Relaxed surfaces of Sc3As2Se (Immm)

Miller indices refer to the conventional cell with roughly a = 3.9 Å, b = 5.5 Å, c = 11.6 Å. A slab's termination, or an adsorbate's site, needn't be the most stable one. Unless it was free, the lattice is the bulk crystal's, which may come from another functional.

A (010) slab (10 As, 15 Sc and 5 Se atoms), relaxed in r2SCAN+rVV10:
30
Lattice="3.8559 0 0 0 11.57 0 0 0 25.7948" pbc="T T F"
Se 1.928 5.785 7.315
As 1.928 1.918 7.353
As 1.928 9.653 7.353
Sc 0 0 7.566
Sc 0 3.762 7.615
Sc 0 7.808 7.615
Se 0 0 10.186
Sc 1.928 1.996 10.187
As 0 3.875 10.201
Sc 1.928 5.785 10.164
As 0 7.695 10.201
Sc 1.928 9.574 10.187
Sc 0 0 12.897
As 1.928 1.912 12.897
Sc 0 3.782 12.897
Se 1.928 5.785 12.897
Sc 0 7.788 12.897
As 1.928 9.658 12.897
Se 0 0 15.609
Sc 1.928 1.996 15.608
As 0 3.875 15.594
Sc 1.928 5.785 15.631
As 0 7.695 15.594
Sc 1.928 9.574 15.608
Sc 0 0 18.229
Sc 0 3.762 18.18
Sc 0 7.808 18.18
As 1.928 1.918 18.442
As 1.928 9.653 18.442
Se 1.928 5.785 18.48

A (103) slab (10 As, 15 Sc and 5 Se atoms), relaxed in r2SCAN+rVV10:
30
Lattice="5.4474 0 0 -2.7237 8.1804 0 0 0 25.9186" pbc="T T F"
As 2.724 2.746 7.394
Se 0 5.44 7.418
As 2.724 8.159 7.379
Sc 0 2.653 7.63
Sc 2.724 0.06 7.658
Sc 2.724 5.446 7.674
Sc 2.724 2.72 10.236
Sc 2.724 8.126 10.181
As 2.724 0.015 10.259
Se 0 2.725 10.254
As 2.724 5.436 10.252
Sc 0 5.511 10.284
As 2.724 2.714 12.944
Sc 2.724 5.405 12.919
Se 0 0.002 12.959
Sc 2.724 0.002 12.959
Sc 0 2.779 13
As 0 5.47 12.975
Sc 2.724 2.673 15.635
Sc 0 0.058 15.738
As 0 2.748 15.667
Sc 0 5.464 15.683
Se 2.724 5.458 15.664
As 0 8.168 15.66
Sc 0 2.737 18.245
Sc 2.724 5.53 18.288
Sc 0 8.124 18.261
As 0 0.024 18.54
Se 2.724 2.744 18.501
As 0 5.438 18.525

A (105) slab (24 As, 36 Sc and 12 Se atoms), relaxed in r2SCAN+rVV10:
72
Lattice="5.4474 0 0 0 22.4848 0 0 0 26.8048" pbc="T T F"
Se 0 4.751 7.347
Sc 2.724 4.942 7.671
As 0 18.648 7.935
As 2.724 7.429 8.05
Sc 2.724 18.802 8.248
Sc 0 7.342 8.331
As 0 9.988 8.688
As 2.724 21.31 8.715
Sc 0 21.129 8.917
Sc 2.724 9.901 8.955
Se 0 1.34 9.348
Se 2.724 12.581 9.336
Sc 0 12.494 9.612
Sc 2.724 1.282 9.65
As 0 15.15 9.929
Sc 0 4.009 10.099
As 2.724 3.96 10.057
Sc 2.724 15.137 10.246
Sc 0 17.748 10.505
As 2.724 17.835 10.686
As 0 6.623 10.834
Sc 2.724 6.592 10.757
Sc 0 9.26 11.421
Se 2.724 9.253 11.499
Se 0 20.472 11.455
Sc 2.724 20.494 11.454
As 2.724 0.639 12.132
Sc 0 0.724 12.105
As 0 11.879 12.115
Sc 2.724 11.947 12.113
Sc 0 14.531 12.639
As 0 3.338 12.738
Sc 2.724 3.3 12.675
As 2.724 14.555 12.77
Se 0 17.204 13.324
Sc 0 5.943 13.439
Sc 2.724 17.207 13.366
Se 2.724 5.945 13.481
As 0 8.594 14.035
Sc 0 19.85 14.13
As 2.724 19.812 14.067
Sc 2.724 8.618 14.166
As 0 0.026 14.673
Sc 0 11.202 14.692
As 2.724 11.27 14.689
Sc 2.724 22.426 14.7
Se 2.724 2.677 15.35
Se 0 13.896 15.306
Sc 0 2.655 15.351
Sc 2.724 13.889 15.384
As 2.724 16.527 15.971
Sc 0 16.557 16.048
As 0 5.315 16.119
Sc 2.724 5.402 16.299
Sc 0 8.012 16.559
Sc 2.724 19.141 16.706
As 0 19.189 16.748
As 2.724 8 16.876
Sc 2.724 10.656 17.193
Sc 0 21.867 17.155
Se 0 10.568 17.469
Se 2.724 21.809 17.457
Sc 0 13.249 17.85
Sc 2.724 2.021 17.888
As 0 1.84 18.09
As 2.724 13.162 18.117
Sc 2.724 15.807 18.474
Sc 0 4.348 18.556
As 0 15.721 18.755
As 2.724 4.502 18.869
Sc 0 18.207 19.134
Se 2.724 18.399 19.458
